Relaxed structures: C2/m Ti8Se3(20-1) on Pm-3m NiAl(110)

2 cells of Ti8Se3(20-1) on 10 of NiAl(110), with [010] along [1-12]; the film is strained by +2.8% and −2.2% in the plane and −0.1% along its normal. The learned potential PET-MAD placed the film on the substrate, for up to three pairs of terminations. DFT then relaxed up to 6 Å on each side of the interface, with the rest of the substrate held and the rest of the film rigid, and the same atoms of each slab alone.

The interface (60 Al, 60 Ni, 24 Se and 64 Ti atoms), relaxed in r2SCAN+rVV10:
208
Lattice="5.7145 4.0408 0 -11.429 12.1223 0 0 0 38.4" pbc="T T F"
Al -1.429 4.044 7.486
Al 1.428 4.044 7.486
Al 4.285 4.044 7.486
Al -7.144 8.085 7.486
Al -4.286 8.085 7.486
Al -1.429 8.085 7.486
Al 1.428 8.085 7.486
Al -10.001 12.126 7.486
Al -7.144 12.126 7.486
Al -4.286 12.126 7.486
Ni 0 2.023 7.624
Ni 2.857 2.023 7.624
Ni -5.715 6.063 7.624
Ni -2.857 6.063 7.624
Ni 0 6.063 7.624
Ni 2.857 6.063 7.624
Ni -8.572 10.104 7.624
Ni -5.714 10.104 7.624
Ni -2.857 10.104 7.624
Ni -5.714 14.145 7.624
Al -1.429 2.02 9.546
Al 1.428 2.02 9.546
Al -4.287 6.061 9.546
Al -1.429 6.061 9.546
Al 1.428 6.061 9.546
Al -7.144 10.102 9.546
Al -4.287 10.102 9.546
Al -1.429 10.102 9.546
Al -7.144 14.143 9.546
Al -4.287 14.143 9.546
Ni -2.858 4.04 9.601
Ni -0.001 4.04 9.601
Ni 2.856 4.04 9.601
Ni 5.714 4.04 9.601
Ni -5.715 8.081 9.601
Ni -2.858 8.081 9.601
Ni -0.001 8.081 9.601
Ni -8.573 12.122 9.601
Ni -5.715 12.122 9.601
Ni -2.858 12.122 9.601
Ni 0 2.02 11.569
Ni 2.857 2.02 11.569
Al -1.429 4.041 11.578
Al 1.428 4.041 11.578
Al 4.285 4.041 11.578
Ni -5.714 6.061 11.569
Ni -2.857 6.061 11.569
Ni 0 6.061 11.569
Ni 2.857 6.061 11.569
Al -7.144 8.082 11.578
Al -4.286 8.082 11.578
Al -1.429 8.082 11.578
Al 1.428 8.082 11.578
Ni -8.572 10.102 11.569
Ni -5.714 10.102 11.569
Ni -2.857 10.102 11.569
Al -10.001 12.122 11.578
Al -7.144 12.122 11.578
Al -4.286 12.122 11.578
Ni -5.714 14.143 11.569
Ni -8.538 12.129 13.548
Ni -0.01 0.013 13.595
Al -1.443 2.042 13.616
Al 1.431 2.038 13.567
Ni -2.857 4.054 13.607
Ni 2.818 4.078 13.636
Al -4.27 6.057 13.616
Al -1.417 6.06 13.622
Al 1.411 6.076 13.617
Ni -5.726 8.07 13.588
Ni -2.853 8.073 13.585
Ni 0.008 8.099 13.614
Al -7.141 10.091 13.585
Al -4.303 10.101 13.589
Al -1.438 10.099 13.602
Ni -5.725 12.139 13.588
Ni -2.864 12.105 13.629
Al -4.264 14.139 13.566
Al -7.167 14.167 13.588
Ni 0.001 4.05 13.682
Al -9.906 12.127 15.517
Ni -5.693 14.177 15.51
Ni 0.072 2.033 15.574
Ni 2.801 2.06 15.604
Al 4.215 4.085 15.59
Ni 2.776 6.09 15.649
Al -4.282 8.059 15.562
Al -1.401 8.078 15.6
Ni -8.533 10.076 15.603
Ni -5.754 10.071 15.614
Ni -2.917 10.104 15.607
Ni -0.002 10.079 15.616
Al -7.141 12.126 15.627
Al -4.321 12.112 15.639
Al -1.421 4.053 15.693
Ni -2.801 6.059 15.689
Ni 0.007 6.064 15.7
Al -7.169 8.056 15.669
Al 1.423 8.078 15.658
Al 1.42 4.069 15.779
Ni 0.097 0.119 17.322
Al -7.035 14.231 17.444
Al -1.386 2.063 17.494
Ni -2.843 8.14 17.498
Al -4.298 14.202 17.529
Ni -5.579 7.888 17.569
Al -1.549 10.17 17.619
Ni -8.571 12.219 17.63
Ni -2.916 3.915 17.686
Al -4.262 5.925 17.656
Ni -0.041 7.968 17.68
Al -7.224 10.032 17.694
Al -4.469 10.015 17.677
Ni -5.776 12.146 17.664
Ni -3.045 12.096 17.769
Al 1.3 2.213 17.95
Al -1.498 5.991 17.865
Al 1.404 5.952 18.056
Ni 3.246 4.033 18.366
Ni -0.693 4.026 19.131
Ti -11.072 11.798 19.561
Ti -3.375 7.514 19.662
Ti -0.235 9.305 19.712
Ti -8.152 13.796 19.723
Ti -6.368 8.313 19.806
Ti -3.189 10.502 19.953
Ti -6.229 11.213 20.012
Ti -3.347 13.291 19.997
Ti -1.655 1.963 20.086
Ti 1.516 4.14 20.202
Ti -3.042 4.681 20.224
Ti -0.52 6.47 20.504
Se -8.767 11.649 20.826
Se -5.856 13.665 20.807
Ti 1.023 1.676 21.292
Ti 3.965 3.648 21.376
Se -4.913 6.698 21.495
Se -1.996 8.668 21.46
Ti -0.729 3.963 21.873
Ti 2.09 6.209 21.89
Ti -4.614 9.188 22.075
Ti -1.746 11.19 22.137
Ti -7.425 9.992 22.296
Ti -4.576 11.989 22.273
Ti -7.439 12.842 22.702
Ti -4.612 14.859 22.71
Ti -2.651 6.552 22.761
Ti 0.246 8.577 22.761
Ti -0.984 1.467 23.32
Ti 1.884 3.49 23.294
Ti 0.005 5.999 23.625
Ti -2.826 4.002 23.712
Se -9.85 13.115 23.768
Se -6.988 15.13 23.804
Se -6.234 8.425 24.013
Se -3.39 10.438 24.007
Se -0.45 3.701 24.515
Se 2.391 5.726 24.508
Ti -5.925 10.919 24.544
Ti -3.058 12.94 24.543
Se -4.296 5.836 24.769
Se -1.439 7.856 24.769
Ti -8.564 11.485 25.295
Ti -5.707 13.506 25.295
Ti -3.966 8.306 25.373
Ti -1.109 10.326 25.373
Ti 0.912 1.956 26.047
Ti 3.769 3.976 26.047
Ti -1.923 5.596 25.995
Ti 0.935 7.617 25.995
Ti -1.882 2.69 26.351
Ti 0.976 4.71 26.351
Ti -6.668 8.986 26.559
Ti -3.811 11.007 26.559
Se -10.833 11.585 26.668
Se -7.976 13.606 26.668
Ti -4.724 6.39 27.321
Ti -1.867 8.411 27.321
Ti -6.405 11.555 27.322
Ti -3.548 13.575 27.322
Se -3.154 4.344 27.873
Se -0.297 6.365 27.873
Ti -4.454 8.95 28.154
Ti -1.597 10.97 28.154
Ti -0.631 1.058 28.358
Ti 2.227 3.079 28.358
Ti -0.61 3.91 28.635
Ti 2.247 5.93 28.635
Ti -9.113 12.245 28.567
Ti -6.256 14.265 28.567
Ti -2.568 6.452 29.164
Ti 0.289 8.472 29.164
Ti -7.122 9.584 29.373
Ti -4.264 11.604 29.373
Se -6.822 12.09 29.916
Se -3.965 14.111 29.916
Ti -5.251 7.06 30.057
Ti -2.393 9.08 30.057
Se 0.662 2.245 30.349
Se 3.519 4.265 30.349
Ti -11.161 11.925 30.624
Ti -8.304 13.945 30.624
Se -4.847 9.471 30.741
Se -1.99 11.491 30.741
Ti -1.819 2.68 30.76
Ti 1.038 4.7 30.76
Se -1.413 5.127 31.037
Se 1.444 7.148 31.037

The strained slab of C2/m Ti8Se3(20-1) alone (24 Se and 64 Ti atoms), relaxed in r2SCAN+rVV10:
88
Lattice="5.7145 4.0408 0 -11.429 12.1223 0 0 0 25.6" pbc="T T F"
Ti -11.081 11.963 7.057
Ti -8.224 13.983 7.057
Ti -3.306 7.418 7.205
Ti -0.449 9.438 7.205
Ti -6.139 8.258 7.342
Ti -3.282 10.278 7.342
Ti -1.411 2.13 7.641
Ti 1.446 4.151 7.641
Ti -6.029 11.019 7.734
Ti -3.172 13.039 7.734
Se -8.688 11.64 8.025
Se -5.831 13.661 8.025
Ti -3.36 4.636 8.313
Ti -0.503 6.656 8.313
Ti 1.122 1.652 8.753
Ti 3.98 3.672 8.753
Se -4.933 6.688 8.999
Se -2.076 8.708 8.999
Ti -0.689 4.041 9.371
Ti 2.169 6.061 9.371
Ti -4.628 9.191 9.534
Ti -1.771 11.211 9.534
Ti -7.492 10.06 9.77
Ti -4.635 12.081 9.77
Ti -7.489 12.934 9.987
Ti -4.631 14.954 9.987
Ti -2.68 6.605 10.283
Ti 0.177 8.626 10.283
Ti -0.959 1.493 10.777
Ti 1.898 3.513 10.777
Ti -2.853 4.025 11.131
Ti 0.005 6.045 11.131
Se -9.828 13.127 11.22
Se -6.971 15.148 11.22
Se -6.271 8.46 11.478
Se -3.414 10.48 11.478
Se -0.459 3.726 11.988
Se 2.399 5.746 11.988
Ti -5.942 10.95 12.007
Ti -3.085 12.97 12.007
Se -4.314 5.872 12.237
Se -1.457 7.892 12.237
Ti -3.984 8.342 12.842
Ti -1.127 10.362 12.842
Ti -8.582 11.521 12.763
Ti -5.725 13.541 12.763
Ti 0.894 1.992 13.515
Ti 3.751 4.012 13.515
Ti -1.941 5.632 13.463
Ti 0.917 7.653 13.463
Ti -1.9 2.726 13.819
Ti 0.957 4.746 13.819
Ti -6.687 9.022 14.027
Ti -3.829 11.043 14.027
Se -10.851 11.621 14.137
Se -7.994 13.642 14.137
Ti -4.742 6.426 14.79
Ti -1.885 8.447 14.79
Ti -6.423 11.591 14.79
Ti -3.566 13.611 14.79
Se -3.173 4.38 15.342
Se -0.315 6.401 15.342
Ti -4.472 8.986 15.622
Ti -1.615 11.006 15.622
Ti -0.649 1.094 15.827
Ti 2.208 3.114 15.827
Ti -9.131 12.281 16.035
Ti -6.274 14.301 16.035
Ti -0.629 3.946 16.103
Ti 2.228 5.966 16.103
Ti -2.586 6.488 16.632
Ti 0.271 8.508 16.632
Ti -7.14 9.62 16.842
Ti -4.283 11.64 16.842
Se -6.84 12.126 17.385
Se -3.983 14.147 17.385
Ti -5.269 7.096 17.526
Ti -2.412 9.116 17.526
Se 0.644 2.281 17.818
Se 3.501 4.301 17.818
Ti -11.18 11.961 18.093
Ti -8.322 13.981 18.093
Ti -1.837 2.716 18.228
Ti 1.02 4.736 18.228
Se -4.866 9.507 18.209
Se -2.008 11.527 18.209
Se -1.431 5.163 18.505
Se 1.426 7.184 18.505

The interface (60 Al, 60 Ni, 24 Se and 64 Ti atoms), relaxed in r2SCAN+rVV10:
208
Lattice="5.7145 4.0408 0 -11.429 12.1223 0 0 0 38.4" pbc="T T F"
Al -1.429 4.044 7.337
Al 1.428 4.044 7.337
Al 4.285 4.044 7.337
Al -7.144 8.085 7.337
Al -4.286 8.085 7.337
Al -1.429 8.085 7.337
Al 1.428 8.085 7.337
Al -10.001 12.126 7.337
Al -7.144 12.126 7.337
Al -4.286 12.126 7.337
Ni 0 2.023 7.475
Ni 2.857 2.023 7.475
Ni -5.715 6.063 7.475
Ni -2.857 6.063 7.475
Ni 0 6.063 7.475
Ni 2.857 6.063 7.475
Ni -8.572 10.104 7.475
Ni -5.714 10.104 7.475
Ni -2.857 10.104 7.475
Ni -5.714 14.145 7.475
Al -1.429 2.02 9.397
Al 1.428 2.02 9.397
Al -4.287 6.061 9.397
Al -1.429 6.061 9.397
Al 1.428 6.061 9.397
Al -7.144 10.102 9.397
Al -4.287 10.102 9.397
Al -1.429 10.102 9.397
Al -7.144 14.143 9.397
Al -4.287 14.143 9.397
Ni -2.858 4.04 9.452
Ni -0.001 4.04 9.452
Ni 2.856 4.04 9.452
Ni 5.714 4.04 9.452
Ni -5.715 8.081 9.452
Ni -2.858 8.081 9.452
Ni -0.001 8.081 9.452
Ni -8.573 12.122 9.452
Ni -5.715 12.122 9.452
Ni -2.858 12.122 9.452
Ni 0 2.02 11.42
Ni 2.857 2.02 11.42
Al -1.429 4.041 11.429
Al 1.428 4.041 11.429
Al 4.285 4.041 11.429
Ni -5.714 6.061 11.42
Ni -2.857 6.061 11.42
Ni 0 6.061 11.42
Ni 2.857 6.061 11.42
Al -7.144 8.082 11.429
Al -4.286 8.082 11.429
Al -1.429 8.082 11.429
Al 1.428 8.082 11.429
Ni -8.572 10.102 11.42
Ni -5.714 10.102 11.42
Ni -2.857 10.102 11.42
Al -10.001 12.122 11.429
Al -7.144 12.122 11.429
Al -4.286 12.122 11.429
Ni -5.714 14.143 11.42
Al -1.437 2.039 13.446
Al 1.426 2.037 13.417
Ni 2.87 4.044 13.424
Ni -0.019 4.065 13.44
Ni 5.692 4.058 13.413
Al -7.108 10.096 13.422
Ni -8.55 12.114 13.431
Ni -5.686 12.125 13.444
Al -7.128 14.148 13.445
Al -4.285 14.146 13.418
Ni -2.897 4.045 13.503
Al -4.301 6.059 13.502
Al -1.462 6.069 13.486
Al 1.417 6.073 13.455
Ni -5.727 8.058 13.48
Ni -2.854 8.094 13.453
Ni -0.009 8.076 13.483
Al -4.289 10.094 13.452
Al -1.421 10.099 13.475
Ni -2.844 12.136 13.471
Al -10.057 12.148 15.35
Ni 2.845 2.024 15.419
Al 1.46 4.06 15.412
Ni -8.532 10.155 15.354
Al -7.058 12.128 15.444
Ni 0.021 2.053 15.457
Al -1.48 4.059 15.465
Al 4.294 4.057 15.475
Ni -0.004 6.08 15.485
Ni 2.856 6.077 15.461
Al -4.268 8.066 15.476
Al -1.461 8.074 15.52
Ni -5.737 10.083 15.489
Ni -2.858 10.072 15.454
Al -4.265 12.103 15.489
Ni -5.661 14.14 15.466
Ni -2.919 6.042 15.612
Al -7.213 8.103 15.567
Al 1.383 8.112 15.583
Ni -0.056 10.138 15.59
Ni -8.621 12.07 17.161
Ni 0.014 4.082 17.302
Ni -5.671 8.116 17.393
Al -4.344 10.189 17.444
Al -3.988 13.979 17.39
Al -7.176 14.152 17.394
Al -1.333 2.039 17.465
Al 1.511 2.06 17.513
Ni -2.822 4.045 17.549
Ni 2.811 4.194 17.465
Al 1.396 6.129 17.54
Ni -0.133 8.11 17.51
Ni -11.303 12.004 17.473
Al -1.436 6.066 17.579
Ni -2.918 8.014 17.594
Al -1.586 10.116 17.635
Ni -5.696 12.239 17.59
Al -4.414 6.041 17.818
Al -7.056 10.119 17.768
Ni -3.25 11.955 18.801
Ti -8.118 12.395 19.357
Ti -5.447 14.264 19.476
Ti 3.166 3.249 19.636
Ti 0.138 1.173 19.677
Ti 0.343 4.04 19.658
Ti -6.283 7.563 19.651
Ti -3.455 9.147 19.746
Ti 3.125 6.079 19.834
Ti -5.347 11.393 20.09
Se -2.212 4.532 20.318
Se 0.629 6.554 20.353
Ti -8.245 9.632 20.374
Ti -0.783 8.783 20.535
Ti -3.803 6.605 20.75
Se -9.834 11.63 21.137
Se -7.006 13.626 21.244
Ti -2.614 10.987 21.443
Ti -5.441 8.959 21.579
Ti 1.902 1.994 21.796
Ti 4.764 3.99 21.826
Ti -0.889 2.816 21.887
Ti 1.906 4.812 21.918
Ti 1.981 7.698 22.234
Ti -0.887 5.661 22.255
Ti -4.695 13.534 22.439
Ti -7.564 11.514 22.456
Ti -5.78 6.408 22.818
Ti -2.9 8.432 22.767
Se -3.269 5.958 23.331
Se -0.407 7.977 23.3
Ti -7.702 8.922 23.255
Ti -4.833 10.943 23.262
Se 0.283 1.254 23.656
Se 3.13 3.277 23.663
Ti 0.593 3.762 24.13
Ti 3.459 5.777 24.136
Se -5.313 8.637 24.145
Se -2.454 10.647 24.093
Se -9.177 10.774 24.383
Se -6.316 12.789 24.384
Ti -2.024 4.314 24.907
Ti 0.833 6.334 24.907
Ti -8.855 13.257 24.986
Ti -5.998 15.277 24.986
Ti -6.812 10.547 25.607
Ti -3.954 12.568 25.607
Ti -3.977 6.907 25.66
Ti -1.12 8.927 25.66
Ti -6.78 7.654 25.957
Ti -3.922 9.674 25.957
Ti -0.117 1.795 26.175
Ti 2.74 3.815 26.175
Se -1.436 6.433 26.289
Se 1.422 8.453 26.289
Ti 0.132 4.379 26.887
Ti 2.99 6.4 26.887
Ti -9.613 11.337 26.948
Ti -6.756 13.357 26.948
Se -8.04 9.295 27.499
Se -5.183 11.315 27.499
Ti 2.09 1.766 27.795
Ti 4.947 3.787 27.795
Ti -5.518 6.029 27.925
Ti -2.66 8.049 27.925
Ti -2.647 5.16 28.22
Ti 0.21 7.18 28.22
Ti -5.475 8.843 28.241
Ti -2.618 10.863 28.241
Ti -7.449 11.393 28.817
Ti -4.592 13.413 28.817
Ti -0.595 2.413 28.982
Ti 2.262 4.434 28.982
Se -0.288 4.91 29.385
Se 2.569 6.931 29.385
Ti -10.154 12.023 29.671
Ti -7.297 14.044 29.671
Se -4.149 7.127 29.863
Se -1.292 9.148 29.863
Se 1.656 2.334 30.413
Se 4.513 4.354 30.413
Ti -6.641 7.565 30.362
Ti -3.784 9.585 30.362
Ti -1.689 6.734 30.499
Ti 1.169 8.754 30.499
Se -6.242 10.02 30.646
Se -3.384 12.041 30.646
Ti -1.895 4.112 31.184
Ti 0.962 6.132 31.184

The strained slab of C2/m Ti8Se3(20-1) alone (24 Se and 64 Ti atoms), relaxed in r2SCAN+rVV10:
88
Lattice="5.7145 4.0408 0 -11.429 12.1223 0 0 0 25.6" pbc="T T F"
Ti -8.242 12.421 6.851
Ti -5.384 14.441 6.851
Ti 0.341 1.161 7.045
Ti 3.198 3.181 7.045
Ti -6.43 7.232 7.319
Ti -3.573 9.252 7.319
Ti 0.442 3.936 7.407
Ti 3.299 5.956 7.407
Se -2.205 4.554 7.729
Se 0.652 6.575 7.729
Ti -8.281 9.612 7.962
Ti -5.424 11.632 7.962
Ti -3.849 6.681 8.347
Ti -0.992 8.701 8.347
Se -9.846 11.658 8.648
Se -6.989 13.678 8.648
Ti -5.581 8.983 9.018
Ti -2.723 11.004 9.018
Ti 1.909 2.018 9.203
Ti 4.766 4.038 9.203
Ti -0.953 2.883 9.427
Ti 1.904 4.903 9.427
Ti -0.921 5.726 9.698
Ti 1.936 7.747 9.698
Ti -7.585 11.564 9.923
Ti -4.728 13.584 9.923
Ti -5.829 6.426 10.352
Ti -2.972 8.447 10.352
Se -3.299 5.966 10.842
Se -0.442 7.987 10.842
Ti -7.736 8.958 10.754
Ti -4.879 10.979 10.754
Se 0.269 1.282 11.13
Se 3.126 3.302 11.13
Ti 0.591 3.781 11.626
Ti 3.448 5.801 11.626
Se -5.348 8.664 11.628
Se -2.49 10.684 11.628
Se -9.202 10.81 11.88
Se -6.345 12.83 11.88
Ti -2.048 4.345 12.405
Ti 0.81 6.365 12.405
Ti -8.879 13.288 12.483
Ti -6.021 15.308 12.483
Ti -6.835 10.578 13.105
Ti -3.978 12.599 13.105
Ti -4.001 6.938 13.157
Ti -1.144 8.958 13.157
Ti -6.803 7.685 13.455
Ti -3.946 9.705 13.455
Ti -0.141 1.826 13.673
Ti 2.716 3.846 13.673
Se -1.459 6.464 13.787
Se 1.398 8.484 13.787
Ti 0.109 4.41 14.385
Ti 2.966 6.431 14.385
Ti -9.637 11.368 14.446
Ti -6.779 13.388 14.446
Se -8.063 9.326 14.997
Se -5.206 11.346 14.997
Ti 2.066 1.797 15.293
Ti 4.923 3.818 15.293
Ti -5.541 6.06 15.422
Ti -2.684 8.081 15.422
Ti -2.671 5.191 15.718
Ti 0.187 7.211 15.718
Ti -5.498 8.874 15.739
Ti -2.641 10.894 15.739
Ti -7.473 11.424 16.315
Ti -4.615 13.444 16.315
Ti -0.618 2.444 16.48
Ti 2.239 4.465 16.48
Se -0.311 4.941 16.883
Se 2.546 6.962 16.883
Ti -10.178 12.054 17.169
Ti -7.32 14.075 17.169
Se -4.173 7.159 17.361
Se -1.315 9.179 17.361
Se 1.632 2.365 17.911
Se 4.489 4.385 17.911
Ti -6.665 7.596 17.86
Ti -3.808 9.616 17.86
Ti -1.712 6.765 17.997
Ti 1.145 8.785 17.997
Se -6.265 10.051 18.144
Se -3.408 12.072 18.144
Ti -1.919 4.143 18.682
Ti 0.938 6.163 18.682
